Crystal record: CsTlClBr (P4mm)

The formula and the starting structure were drawn at random, so another structure may well be more stable.

How was it computed?
The geometry is from PBE (GPAW, 550 eV cutoff) under symmetry constraints. Single-point runs followed with the hybrid HSE06@PBE (GPAW). Values from the machine-learned potential PET-OMAD-S follow a separate relaxation.

Spin-orbit coupling is left out of the properties listed below, though the crystal holds Tl. The formation energy's elemental references include the Br2 molecule.

Where are the atoms?
Tetragonal, P4mm (No. 99), with a = 4.855 Å, c = 7.305 Å
Cl 1b (1/2, 1/2, 0.451)
Br 1a (0, 0, 0.019)
Cs 1a (0, 0, 0.519)
Tl 1b (1/2, 1/2, 0.045)

Cs has 2 Br at 3.65 to 3.66 and 4 Cl at 3.47 Å; Tl has 4 Br at 3.44 and 1 Cl at 2.97 Å.

What is known of its stability?
At 0 K, PBE finds no imaginary vibration at the zone centre, though PBE in the program VASP finds a vibration that is very soft or unstable.

What does the calculation predict?
Property | PBE | HSE06@PBE | PET-OMAD-S
Band gap (eV) | 2.94 | 3.69 | n/a
Formation energy (eV/atom) | −1.470 | n/a | −1.430
Volume per atom (Å³) | 43.06 | n/a | 39.24
Bulk modulus (GPa) | 11 | n/a | 12
Harmonic-mean hole mass (m_e) | 0.60 | n/a | n/a
Shear modulus (GPa) | 5 | n/a | 4
Highest TO phonon at Γ (cm⁻¹) | 109 | n/a | 121

In PBE the gap is direct; the valence edge is mainly Br p and Tl s; the conduction edge is mainly Tl p.

Computing times, on virtual CPUs of a shared server
Method | k-points | One run
PBE (GPAW) | 6×6×4 | 46 s on 2 CPUs
HSE06@PBE (GPAW) | 4×4×2 | 68 s on 2 CPUs
PET-OMAD-S | n/a | under 1 s on 1 CPU
One run is the wall time to compute the 4-atom cell from scratch, at fixed geometry with those k-points, plus any analysis of its bands, orbitals and charges, which differs between methods.